Relaxed point defects in SrGeCu2Se4 (P3121)

Each is one defect in a periodic cell, named by the atoms that it adds and removes. Nearby atoms may have rearranged, and its site needn't be the most stable one. Unless it was free, the lattice is the bulk crystal's, which may come from another functional.

Cu in place of one Se atom (Cu19Ge9Se35Sr9, charge +1), relaxed in r2SCAN:
72
Lattice="9.6759 5.5864 0 0 11.1728 0 0 0 16.0363" pbc="T T T"
Sr 8.259 14.221 0.045
Sr 5.021 8.429 0.103
Se 4.791 2.847 0.806
Se 1.827 8.509 0.776
Se 8.129 8.552 0.827
Cu 5.7 5.032 1.373
Cu 8.947 10.693 1.483
Cu 2.369 10.467 1.957
Se 1.426 1.303 2.623
Se 7.802 4.958 2.634
Se 4.661 10.485 2.577
Se 1.376 4.972 2.658
Ge 2.32 7.155 2.689
Ge 8.726 7.155 2.66
Se 7.881 12.451 2.72
Ge 5.514 12.704 2.672
Se 4.665 6.746 2.778
Cu 5.56 8.714 3.94
Cu 8.799 14.359 3.94
Cu 2.311 3.148 3.954
Se 4.615 2.73 4.507
Se 7.857 8.34 4.522
Se 1.424 8.419 4.497
Sr 6.183 5.571 5.378
Sr 9.363 11.149 5.369
Sr 2.981 11.174 5.382
Se 1.4 2.783 6.161
Se 4.636 8.398 6.169
Se 7.881 13.987 6.156
Cu 2.349 8.028 6.736
Cu 5.603 13.592 6.742
Cu 8.803 7.983 6.753
Se 4.642 4.33 7.929
Ge 2.277 4.018 8.004
Se 1.367 6.216 8.042
Ge 5.523 9.58 8.041
Se 1.449 9.873 8.049
Se 7.889 9.852 8.029
Ge 8.761 15.174 8.03
Se 7.838 6.192 8.073
Se 4.634 11.792 8.063
Cu 2.517 11.685 9.233
Cu 5.723 6.05 9.279
Cu 8.963 11.63 9.296
Se 1.706 2.649 9.878
Se 4.879 8.199 9.877
Se 8.105 13.783 9.85
Sr 4.891 13.84 10.582
Sr 8.187 8.073 10.715
Sr 1.675 8.166 10.786
Se 0.134 5.402 11.516
Se 6.503 5.384 11.501
Se 3.173 11.05 11.639
Cu 8.149 14.86 11.986
Cu 1.537 3.567 12.144
Cu 4.736 9.192 12.066
Cu 5.166 11.457 12.799
Se 6.867 13.022 13.216
Se 0.325 1.843 13.296
Se 3.591 3.69 13.413
Ge 5.048 5.585 13.363
Se 3.597 7.49 13.385
Se 6.804 9.311 13.417
Ge 8.372 11.12 13.373
Se 0.315 9.36 13.498
Ge 1.946 11.225 13.855
Cu 1.492 7.532 14.51
Cu 8.029 7.521 14.648
Cu 5.018 13.342 14.625
Se 6.522 5.72 15.227
Se 0.058 5.799 15.283
Sr 1.6 3.105 15.961

Cu in place of one Se atom (Cu19Ge9Se35Sr9, charge -1), loosely relaxed in r2SCAN:
72
Lattice="9.6759 5.5864 0 0 11.1728 0 0 0 16.0363" pbc="T T T"
Sr 1.855 3.102 0.097
Se 5.056 2.989 0.723
Se 1.78 8.594 0.83
Se 8.354 8.676 0.821
Cu 5.913 5.108 1.405
Cu 2.507 10.821 1.385
Cu 9.043 10.873 1.395
Se 1.445 5.065 2.65
Se 4.79 6.927 2.554
Se 4.631 10.662 2.59
Ge 5.58 12.851 2.643
Se 7.937 5.008 2.725
Ge 2.42 7.23 2.651
Ge 8.809 7.231 2.673
Se 1.486 1.306 2.807
Se 7.939 12.507 2.75
Cu 2.386 3.264 3.927
Cu 5.592 8.821 3.865
Cu 8.875 14.369 4.003
Se 4.671 2.873 4.498
Se 1.494 8.385 4.523
Se 7.889 8.448 4.5
Sr 6.207 5.603 5.308
Sr 9.453 11.192 5.349
Sr 2.942 11.161 5.362
Se 1.467 2.831 6.142
Se 4.669 8.376 6.104
Se 7.887 13.936 6.17
Cu 2.407 7.935 6.738
Cu 8.857 8.015 6.728
Cu 5.584 13.646 6.734
Se 7.846 6.16 7.949
Se 7.894 9.918 7.934
Ge 5.529 9.575 7.986
Se 1.44 9.765 8.023
Se 4.614 11.774 7.993
Ge 2.3 3.966 8.073
Se 1.42 6.172 8.09
Ge 8.748 15.113 8.056
Se 4.678 4.212 8.194
Cu 2.547 11.55 9.244
Cu 5.809 6.081 9.306
Cu 9.026 11.587 9.391
Se 1.47 2.433 9.732
Se 4.942 8.252 9.892
Se 8.072 13.705 9.879
Sr 8.069 8.232 10.578
Sr 1.763 8.088 10.844
Sr 4.808 13.543 10.848
Se 0.138 5.186 11.542
Se 3.154 10.958 11.505
Se 6.812 5.601 11.553
Cu 1.413 3.083 11.999
Cu 8.06 14.747 12.035
Cu 4.684 9.232 12.178
Ge 1.437 11.775 13.136
Se 3.211 3.453 13.348
Se 6.854 9.341 13.346
Ge 8.281 11.248 13.331
Cu 8.621 5.601 13.403
Se 3.693 7.391 13.353
Se 0.4 9.257 13.372
Se 6.717 13.092 13.367
Ge 5.216 5.323 13.51
Cu 4.62 13.03 14.53
Cu 1.695 7.569 14.649
Cu 7.995 7.788 14.668
Se 2.943 11.459 15.124
Se 0.109 5.823 15.183
Se 7.049 5.789 15.3
Sr 4.859 8.844 15.855
Sr 8.328 14.204 16.001

Cu in place of one Se atom (Cu19Ge9Se35Sr9, charge -3), relaxed in r2SCAN:
72
Lattice="9.6759 5.5864 0 0 11.1728 0 0 0 16.0363" pbc="T T T"
Se 5.031 3.097 0.644
Se 1.758 8.63 0.795
Se 8.246 8.678 0.911
Cu 6.056 5.154 1.286
Cu 9.099 10.845 1.393
Cu 2.582 10.88 1.379
Se 4.79 6.949 2.543
Se 1.487 5.032 2.649
Ge 2.397 7.241 2.603
Ge 5.537 12.9 2.57
Se 4.635 10.681 2.694
Se 7.922 12.523 2.682
Se 1.485 1.381 2.784
Se 7.902 5.066 2.817
Ge 8.802 7.268 2.764
Cu 5.65 8.807 3.872
Cu 8.866 14.337 3.965
Cu 2.287 3.282 4.168
Se 4.641 2.87 4.484
Se 1.496 8.411 4.476
Se 7.924 8.513 4.584
Sr 6.06 5.637 5.316
Sr 9.535 11.205 5.437
Sr 2.908 11.266 5.357
Se 4.636 8.474 6.113
Se 7.871 13.941 6.153
Se 1.474 2.857 6.447
Cu 2.372 7.987 6.708
Cu 5.573 13.674 6.75
Cu 8.841 8.076 6.871
Se 7.714 6.204 7.904
Se 1.424 9.891 7.859
Se 4.622 4.371 7.96
Ge 5.459 9.643 8.03
Se 7.825 9.999 7.998
Se 4.524 11.861 8.015
Ge 8.741 15.218 7.977
Se 1.454 6.262 8.082
Ge 2.281 4.013 8.546
Cu 9.016 11.736 9.286
Cu 5.728 5.949 9.408
Cu 2.537 11.427 9.406
Se 4.842 8.188 9.861
Se 8.187 13.881 9.867
Se 0.634 1.199 10.515
Sr 7.817 8.26 10.648
Sr 5.066 13.722 10.656
Cu 1.679 3.355 10.751
Sr 1.725 8.249 10.788
Se 0.13 5.24 11.382
Se 6.459 5.397 11.641
Se 3.453 10.941 11.599
Cu 4.758 9.071 12.222
Cu 8.015 14.799 12.157
Ge 1.615 0.969 12.828
Se 2.954 3.152 12.911
Ge 8.349 11.143 13.265
Se 6.772 12.979 13.252
Se 3.713 7.313 13.433
Se 0.395 9.212 13.361
Se 6.912 9.233 13.432
Ge 5.089 5.203 13.7
Cu 9.423 5.794 14.064
Cu 4.67 13.113 14.365
Cu 1.644 7.561 14.605
Cu 8.123 7.735 14.783
Se 0.183 5.699 15.141
Se 7.205 5.642 15.158
Se 3.229 11.408 15.189
Sr 1.782 2.872 15.932
Sr 4.853 8.924 15.92
Sr 8.324 14.058 15.872

Cu in place of one Se atom (Cu19Ge9Se35Sr9, charge -2, atomic moments summing to 0.8 μB), relaxed in r2SCAN:
72
Lattice="9.6759 5.5864 0 0 11.1728 0 0 0 16.0363" pbc="T T T"
Se 5.027 3.08 0.682
Se 1.778 8.625 0.795
Se 8.279 8.645 0.876
Cu 5.989 5.163 1.313
Cu 9.072 10.834 1.399
Cu 2.572 10.874 1.376
Se 1.48 5.027 2.641
Se 4.788 6.948 2.558
Ge 2.396 7.236 2.609
Ge 5.54 12.886 2.605
Se 7.918 5.041 2.749
Ge 8.813 7.244 2.745
Se 4.631 10.676 2.681
Se 7.919 12.511 2.697
Se 1.494 1.368 2.801
Cu 5.65 8.821 3.87
Cu 8.856 14.343 3.966
Cu 2.297 3.288 4.166
Se 4.646 2.854 4.516
Se 1.488 8.413 4.469
Se 7.926 8.494 4.551
Sr 6.091 5.622 5.31
Sr 9.536 11.215 5.418
Sr 2.907 11.267 5.367
Se 4.642 8.479 6.105
Se 7.866 13.965 6.161
Se 1.482 2.869 6.449
Cu 2.378 8.015 6.7
Cu 8.847 8.092 6.832
Cu 5.574 13.675 6.801
Se 7.727 6.228 7.902
Se 1.425 9.91 7.869
Se 7.819 10.02 7.94
Se 4.616 4.365 7.998
Ge 5.456 9.652 8.016
Se 4.505 11.858 8.046
Ge 8.742 15.239 7.98
Se 1.459 6.278 8.064
Ge 2.262 4.023 8.552
Cu 9 11.746 9.208
Cu 5.744 5.97 9.384
Cu 2.512 11.445 9.442
Se 4.851 8.189 9.842
Se 8.178 13.884 9.852
Se 0.659 1.219 10.627
Sr 7.855 8.303 10.572
Sr 1.725 8.234 10.724
Sr 5.052 13.709 10.68
Cu 1.658 3.388 10.785
Se 0.133 5.301 11.349
Se 6.532 5.428 11.597
Se 3.448 10.894 11.614
Cu 4.797 9.052 12.181
Cu 8.056 14.822 12.162
Se 2.905 3.099 12.998
Ge 1.652 12.025 12.968
Ge 8.367 11.165 13.249
Se 6.795 13.013 13.278
Se 3.747 7.311 13.44
Se 0.435 9.181 13.364
Se 6.946 9.237 13.389
Ge 5.092 5.204 13.565
Cu 9.233 5.692 13.951
Cu 4.689 13.14 14.439
Cu 1.677 7.519 14.627
Cu 8.075 7.703 14.755
Se 0.164 5.723 15.149
Se 7.041 5.666 15.144
Se 3.236 11.399 15.184
Sr 4.902 8.901 15.935
Sr 8.321 14.092 15.941
Sr 1.818 2.926 16.015

Cu in place of one Sr atom (Cu19Ge9Se36Sr8, charge -1), loosely relaxed in r2SCAN:
72
Lattice="9.6759 5.5864 0 0 11.1728 0 0 0 16.0363" pbc="T T T"
Sr 1.717 3.039 0.017
Sr 8.171 14.189 0.033
Sr 4.933 8.619 0.051
Se 4.945 2.94 0.831
Se 1.725 8.561 0.83
Se 8.102 8.593 0.81
Cu 5.747 5.109 1.458
Cu 2.493 10.738 1.467
Cu 8.936 10.744 1.455
Se 1.383 4.986 2.614
Se 7.892 5.006 2.599
Ge 8.787 7.225 2.641
Se 1.44 1.35 2.688
Se 4.654 6.863 2.693
Ge 2.279 7.187 2.702
Se 7.84 12.455 2.76
Ge 5.469 12.837 2.786
Se 4.455 10.665 2.912
Cu 5.564 8.725 3.941
Cu 2.336 3.197 3.985
Cu 8.792 14.365 3.95
Se 4.654 3.066 4.486
Se 1.409 8.394 4.526
Se 7.868 8.394 4.505
Sr 6.314 5.569 5.325
Cu 4.13 10.353 5.267
Sr 9.447 11.189 5.353
Se 1.408 2.829 6.168
Se 4.673 8.126 6.21
Se 7.857 13.979 6.175
Cu 5.535 13.579 6.648
Cu 2.353 8.092 6.716
Cu 8.81 8.057 6.754
Se 4.326 11.624 7.369
Ge 5.466 9.572 7.948
Ge 2.295 4.018 8.001
Se 4.673 4.275 8.024
Se 7.833 9.926 7.972
Se 1.407 6.224 8.086
Se 7.868 6.196 8.07
Se 1.407 9.801 8.125
Ge 8.746 15.137 8.071
Cu 2.619 11.667 9.138
Cu 5.737 6.065 9.277
Cu 8.963 11.647 9.271
Se 1.739 2.62 9.87
Se 4.935 8.235 9.883
Se 8.016 13.753 9.886
Sr 1.753 8.085 10.711
Sr 8.196 8.155 10.653
Sr 4.914 13.8 10.709
Se 3.363 11.042 11.445
Se 0.084 5.405 11.503
Se 6.545 5.438 11.517
Cu 1.586 3.62 12.085
Cu 4.796 9.232 12.089
Cu 8.027 14.793 12.079
Se 0.363 1.897 13.321
Ge 1.856 11.201 13.311
Se 6.807 13.078 13.335
Se 3.615 3.726 13.414
Ge 5.063 5.623 13.367
Se 3.594 7.508 13.352
Se 0.405 9.303 13.358
Se 6.839 9.288 13.386
Ge 8.27 11.19 13.351
Cu 1.529 7.572 14.642
Cu 7.994 7.552 14.639
Cu 4.763 13.126 14.64
Se 0.041 5.797 15.235
Se 6.509 5.775 15.243
Se 3.283 11.35 15.229

Cu in place of one Ge atom (Cu19Ge8Se36Sr9, charge -3), relaxed in r2SCAN:
72
Lattice="9.6759 5.5864 0 0 11.1728 0 0 0 16.0363" pbc="T T T"
Se 4.973 2.968 0.808
Se 1.757 8.526 0.818
Se 8.193 8.496 0.805
Cu 5.768 5.126 1.395
Cu 2.604 10.729 1.354
Cu 8.999 10.667 1.388
Se 1.475 1.248 2.702
Se 1.394 4.978 2.652
Se 7.841 4.991 2.658
Se 4.689 6.863 2.718
Ge 2.317 7.177 2.668
Ge 8.79 7.182 2.686
Se 4.625 10.595 2.733
Se 7.913 12.421 2.701
Ge 5.55 12.793 2.666
Cu 2.359 3.173 3.912
Cu 8.816 14.345 3.897
Cu 5.59 8.77 3.954
Se 4.659 2.841 4.514
Se 1.429 8.396 4.524
Se 7.881 8.396 4.535
Sr 6.172 5.584 5.344
Sr 2.935 11.165 5.348
Sr 9.425 11.17 5.352
Se 1.435 2.791 6.143
Se 7.887 13.971 6.131
Se 4.671 8.35 6.165
Cu 2.386 8.012 6.744
Cu 5.614 13.587 6.721
Cu 8.835 8.014 6.762
Ge 2.305 3.999 8.03
Se 4.678 4.286 7.993
Se 1.41 6.208 8.025
Se 7.843 6.193 8.021
Ge 5.539 9.557 8.046
Se 1.46 9.884 8.013
Se 7.91 9.887 8.035
Se 4.63 11.765 7.956
Ge 8.773 15.165 8.014
Cu 5.755 6.055 9.295
Cu 2.58 11.638 9.313
Cu 9.02 11.683 9.305
Se 1.718 2.647 9.885
Se 4.927 8.195 9.892
Se 8.146 13.83 9.887
Sr 4.928 13.624 10.715
Sr 8.194 8.101 10.796
Sr 1.666 8.528 10.99
Se 6.51 5.359 11.512
Se 0.144 5.508 11.517
Se 3.364 11.091 11.502
Cu 4.794 9.3 12.082
Cu 1.488 3.628 12.174
Cu 8.072 14.753 12.167
Se 0.293 1.824 13.172
Ge 5 5.6 13.346
Ge 8.279 11.178 13.334
Se 6.758 13.013 13.287
Se 3.612 3.661 13.371
Se 3.57 7.519 13.357
Se 6.806 9.308 13.385
Cu 1.852 11.208 13.358
Se 0.292 9.387 13.564
Cu 1.459 7.553 14.553
Cu 8.045 7.552 14.554
Cu 4.793 13.053 14.651
Se 0.069 5.716 15.21
Se 6.481 5.818 15.206
Se 3.377 11.259 15.209
Sr 1.68 2.642 15.749
Sr 8.19 14.194 15.92
Sr 4.951 8.715 15.995

Cu in place of one Ge atom (Cu19Ge8Se36Sr9, charge -2, atomic moments summing to 0.8 μB), loosely relaxed in r2SCAN:
72
Lattice="9.6759 5.5864 0 0 11.1728 0 0 0 16.0363" pbc="T T T"
Se 4.96 2.952 0.804
Se 1.755 8.529 0.817
Se 8.206 8.504 0.799
Cu 2.599 10.729 1.338
Cu 5.746 5.123 1.394
Cu 9.012 10.677 1.384
Se 1.401 4.975 2.64
Se 7.833 4.986 2.643
Se 1.467 1.24 2.707
Se 4.682 6.857 2.727
Ge 2.316 7.175 2.669
Ge 8.786 7.173 2.68
Se 4.62 10.586 2.719
Se 7.91 12.419 2.703
Ge 5.548 12.779 2.671
Cu 2.362 3.169 3.905
Cu 5.593 8.767 3.949
Cu 8.814 14.345 3.894
Se 4.66 2.829 4.513
Se 1.427 8.39 4.519
Se 7.884 8.386 4.522
Sr 6.174 5.584 5.349
Sr 2.938 11.167 5.351
Sr 9.427 11.173 5.354
Se 1.436 2.805 6.14
Se 7.893 13.985 6.137
Se 4.673 8.36 6.164
Cu 2.388 8.009 6.739
Cu 5.62 13.592 6.726
Cu 8.836 8.013 6.755
Ge 2.304 4.004 8.027
Se 4.675 4.287 7.994
Se 1.415 6.214 8.043
Se 7.843 6.197 8.034
Ge 5.543 9.564 8.042
Se 1.459 9.884 8.003
Se 7.911 9.888 8.021
Se 4.635 11.77 7.965
Ge 8.771 15.172 8.023
Cu 5.745 6.058 9.29
Cu 2.575 11.635 9.308
Cu 9.016 11.677 9.305
Se 1.718 2.642 9.88
Se 4.928 8.204 9.892
Se 8.157 13.831 9.901
Sr 4.927 13.626 10.699
Sr 8.182 8.108 10.759
Sr 1.683 8.446 10.918
Se 6.491 5.372 11.515
Se 0.136 5.466 11.519
Se 3.352 11.061 11.494
Cu 4.812 9.295 12.08
Cu 1.5 3.598 12.17
Cu 8.052 14.794 12.172
Se 0.285 1.803 13.191
Se 3.574 7.525 13.345
Ge 8.289 11.179 13.343
Se 6.784 13.028 13.289
Se 3.609 3.655 13.383
Ge 4.989 5.601 13.351
Se 6.819 9.309 13.396
Cu 1.85 11.204 13.356
Se 0.277 9.419 13.564
Cu 1.461 7.591 14.541
Cu 8.038 7.534 14.563
Cu 4.809 13.062 14.652
Se 0.081 5.753 15.209
Se 6.464 5.819 15.212
Se 3.379 11.257 15.196
Sr 1.696 2.703 15.819
Sr 4.96 8.692 16.021
Sr 8.185 14.203 15.982

Ge in place of one Se atom (Cu18Ge10Se35Sr9, charge -2), loosely relaxed in r2SCAN:
72
Lattice="9.6759 5.5864 0 0 11.1728 0 0 0 16.0363" pbc="T T T"
Se 4.957 2.942 0.776
Se 1.77 8.496 0.8
Se 8.143 8.572 0.867
Cu 2.563 10.707 1.322
Cu 5.748 5.1 1.416
Cu 8.982 10.719 1.424
Se 1.398 4.982 2.638
Ge 5.541 12.777 2.647
Se 1.445 1.225 2.683
Se 7.837 4.997 2.677
Se 4.69 6.845 2.736
Ge 2.327 7.178 2.686
Ge 8.757 7.2 2.698
Se 4.609 10.58 2.658
Se 7.909 12.465 2.714
Cu 2.355 3.145 3.875
Cu 5.574 8.78 3.941
Cu 8.802 14.369 3.95
Se 4.648 2.796 4.511
Se 1.421 8.386 4.533
Se 7.862 8.403 4.546
Sr 2.94 11.175 5.346
Sr 6.164 5.576 5.355
Sr 9.426 11.17 5.355
Se 1.426 2.801 6.109
Se 4.646 8.392 6.162
Se 7.89 13.965 6.163
Cu 8.841 8.006 6.75
Cu 5.611 13.584 6.743
Cu 2.369 8.014 6.772
Ge 2.312 3.968 8.019
Se 4.688 4.289 7.997
Se 1.408 6.193 8.048
Se 7.832 6.199 8.005
Ge 5.53 9.59 8.031
Se 1.453 9.901 8.028
Se 7.899 9.892 7.992
Se 4.598 11.79 8.03
Ge 8.765 15.175 8.032
Cu 5.745 6.052 9.292
Cu 8.982 11.653 9.276
Cu 2.541 11.656 9.392
Se 1.668 2.65 9.907
Se 4.935 8.205 9.877
Se 8.146 13.806 9.867
Sr 8.149 8.087 10.703
Sr 1.768 8.188 10.791
Sr 4.922 13.727 10.766
Se 6.536 5.366 11.497
Se 0.094 5.515 11.51
Se 3.402 10.966 11.542
Cu 1.459 3.662 12.113
Cu 4.863 9.183 12.135
Cu 8.101 14.792 12.104
Ge 0.278 1.955 13.184
Se 3.658 7.41 13.308
Ge 1.781 11.339 13.322
Se 6.781 13.098 13.33
Se 3.449 3.664 13.401
Ge 5.104 5.472 13.428
Se 0.437 9.278 13.414
Se 6.867 9.281 13.419
Ge 8.252 11.205 13.35
Cu 1.61 7.502 14.569
Cu 4.707 13.089 14.557
Cu 8.174 7.524 14.66
Se 0.039 5.806 15.227
Se 3.389 11.218 15.163
Se 6.611 5.818 15.295
Sr 1.649 2.937 15.94
Sr 4.984 8.56 15.979
Sr 8.238 14.249 15.973

Ge in place of one Se atom (Cu18Ge10Se35Sr9, charge -1, atomic moments summing to 0.6 μB), relaxed in r2SCAN:
72
Lattice="9.6759 5.5864 0 0 11.1728 0 0 0 16.0363" pbc="T T T"
Sr 1.73 2.969 0.004
Se 4.97 2.934 0.782
Se 1.753 8.508 0.799
Se 8.108 8.557 0.887
Cu 5.737 5.106 1.399
Cu 2.554 10.702 1.367
Cu 8.977 10.721 1.392
Se 1.385 4.982 2.635
Se 1.434 1.228 2.704
Se 7.825 4.985 2.65
Se 4.68 6.844 2.728
Ge 2.319 7.179 2.68
Ge 8.747 7.179 2.707
Se 4.613 10.575 2.666
Se 7.908 12.451 2.714
Ge 5.544 12.769 2.661
Cu 2.354 3.153 3.88
Cu 5.578 8.768 3.938
Cu 8.798 14.367 3.941
Se 4.645 2.795 4.513
Se 1.415 8.383 4.524
Se 7.864 8.385 4.55
Sr 9.415 11.178 5.35
Sr 6.166 5.576 5.356
Sr 2.943 11.172 5.353
Se 1.428 2.814 6.116
Se 4.644 8.385 6.157
Se 7.882 13.98 6.157
Cu 5.607 13.584 6.743
Cu 2.368 8.01 6.757
Cu 8.843 8.006 6.759
Ge 2.315 3.988 8.009
Se 4.684 4.289 8.002
Se 7.837 6.205 8.027
Ge 5.529 9.584 8.019
Se 1.454 9.899 8.011
Se 7.893 9.907 7.97
Se 4.609 11.785 8.031
Ge 8.766 15.182 8.024
Se 1.402 6.198 8.051
Cu 5.749 6.042 9.306
Cu 8.971 11.651 9.278
Cu 2.549 11.649 9.356
Se 1.696 2.647 9.88
Se 4.946 8.207 9.875
Se 8.146 13.811 9.864
Sr 1.752 8.182 10.743
Sr 8.171 8.172 10.67
Sr 4.947 13.697 10.73
Se 6.555 5.387 11.519
Se 0.098 5.473 11.502
Se 3.374 10.969 11.532
Cu 1.479 3.58 12.104
Cu 4.859 9.196 12.117
Cu 8.084 14.781 12.094
Ge 0.287 1.962 13.301
Se 3.613 7.448 13.297
Ge 8.27 11.17 13.345
Se 6.814 13.064 13.313
Se 3.536 3.693 13.387
Ge 5.065 5.557 13.367
Se 0.428 9.283 13.397
Se 6.869 9.26 13.413
Ge 1.808 11.294 13.356
Cu 1.577 7.511 14.576
Cu 4.757 13.103 14.561
Cu 8.185 7.51 14.753
Se 0.062 5.773 15.212
Se 6.525 5.81 15.244
Se 3.374 11.279 15.202
Sr 4.96 8.59 16.005
Sr 8.224 14.228 15.979

Ge in place of one Cu atom (Cu17Ge10Se36Sr9, charge +3), loosely relaxed in r2SCAN:
72
Lattice="9.6759 5.5864 0 0 11.1728 0 0 0 16.0363" pbc="T T T"
Sr 1.544 3.089 0.072
Sr 5.015 8.512 0.066
Sr 8.41 14.292 0.078
Se 1.847 8.511 0.781
Se 8.141 8.545 0.846
Se 4.838 2.983 0.864
Cu 5.758 5.16 1.38
Cu 2.447 10.691 1.527
Cu 8.949 10.699 1.478
Se 1.387 4.993 2.643
Se 7.839 4.978 2.636
Se 4.624 10.52 2.629
Se 1.437 1.295 2.732
Ge 2.33 7.168 2.717
Ge 8.744 7.173 2.705
Se 7.903 12.48 2.679
Ge 5.55 12.69 2.715
Se 4.679 6.797 2.767
Cu 5.583 8.734 3.945
Cu 2.342 3.204 3.957
Cu 8.796 14.365 3.954
Se 4.644 2.803 4.475
Se 1.41 8.383 4.523
Se 7.868 8.375 4.538
Sr 6.208 5.6 5.381
Sr 2.919 11.148 5.366
Sr 9.394 11.169 5.358
Se 1.425 2.796 6.16
Se 4.644 8.381 6.155
Se 7.875 13.971 6.163
Cu 5.589 13.598 6.731
Cu 2.374 8.003 6.752
Cu 8.829 7.999 6.757
Se 4.652 4.329 7.929
Ge 2.296 4.017 8.002
Se 1.371 6.203 8.046
Ge 5.534 9.593 7.995
Se 1.443 9.87 8.013
Se 7.893 9.886 7.977
Se 4.597 11.785 8.009
Ge 8.76 15.173 8.026
Se 7.866 6.201 8.07
Cu 5.726 6.072 9.21
Cu 2.525 11.617 9.302
Cu 8.961 11.596 9.306
Se 1.725 2.634 9.873
Se 4.944 8.23 9.868
Se 8.142 13.758 9.873
Sr 4.964 13.75 10.524
Sr 1.81 8.087 10.624
Sr 8.162 8.13 10.647
Se 0.113 5.402 11.528
Se 6.518 5.375 11.451
Se 3.381 11.037 11.526
Cu 8.188 14.889 11.986
Cu 1.549 3.568 12.072
Cu 4.804 9.192 12.082
Se 6.907 13.135 13.234
Se 0.324 1.885 13.324
Se 3.649 7.429 13.32
Ge 1.789 11.195 13.263
Ge 5.159 5.601 13.361
Se 0.458 9.238 13.364
Se 6.809 9.314 13.431
Ge 8.319 11.128 13.379
Se 3.575 3.714 13.485
Cu 1.619 7.473 14.601
Cu 7.982 7.573 14.649
Ge 4.811 13.1 14.649
Se 6.611 5.708 15.22
Se 0.033 5.826 15.27
Se 3.185 11.345 15.281

Ge in place of one Cu atom (Cu17Ge10Se36Sr9, charge +1), relaxed in r2SCAN:
72
Lattice="9.6759 5.5864 0 0 11.1728 0 0 0 16.0363" pbc="T T T"
Sr 1.574 3.034 0.041
Sr 4.932 8.556 0.029
Sr 8.347 14.27 0.039
Se 1.784 8.455 0.823
Se 8.118 8.555 0.847
Se 4.833 2.982 0.857
Cu 5.743 5.139 1.386
Cu 8.949 10.725 1.393
Cu 2.367 10.59 1.686
Se 7.817 4.99 2.64
Se 4.606 10.553 2.598
Se 1.342 4.958 2.669
Ge 2.312 7.115 2.714
Ge 8.719 7.19 2.711
Se 7.874 12.458 2.665
Ge 5.513 12.753 2.689
Se 1.397 1.282 2.778
Se 4.671 6.82 2.762
Cu 5.541 8.789 3.949
Cu 8.822 14.343 3.866
Cu 2.335 3.189 3.963
Se 4.627 2.782 4.521
Se 1.419 8.366 4.518
Se 7.834 8.394 4.543
Sr 6.166 5.592 5.367
Sr 2.955 11.163 5.369
Sr 9.377 11.175 5.37
Se 7.882 14.013 6.078
Se 1.428 2.789 6.173
Se 4.649 8.398 6.173
Cu 2.378 8.006 6.75
Cu 8.827 8.003 6.749
Cu 5.629 13.592 6.74
Ge 8.782 15.19 7.943
Ge 2.322 3.989 8.022
Se 4.682 4.301 7.976
Se 1.415 6.192 8.04
Se 7.847 6.204 8.045
Ge 5.549 9.597 8.026
Se 1.469 9.896 7.996
Se 7.911 9.884 8.004
Se 4.642 11.795 8.039
Cu 5.738 6.064 9.272
Cu 2.572 11.632 9.319
Cu 9.015 11.629 9.283
Se 8.156 13.795 9.752
Se 1.753 2.625 9.895
Se 4.938 8.228 9.885
Sr 5.017 13.736 10.625
Sr 1.765 8.111 10.662
Sr 8.171 8.14 10.679
Se 0.159 5.397 11.503
Se 6.535 5.371 11.484
Se 3.368 11.042 11.581
Cu 8.29 14.916 11.81
Cu 1.635 3.595 12.101
Cu 4.797 9.186 12.116
Se 7.129 13.271 13.162
Se 0.292 1.924 13.259
Se 3.629 7.386 13.292
Ge 1.75 11.22 13.32
Ge 8.342 11.236 13.326
Ge 5.129 5.523 13.388
Se 0.398 9.301 13.364
Se 3.672 3.571 13.515
Se 6.807 9.399 13.45
Cu 1.595 7.535 14.555
Cu 7.977 7.619 14.628
Ge 4.944 12.732 14.686
Se 0.095 5.791 15.214
Se 6.587 5.766 15.235
Se 2.852 11.353 15.39
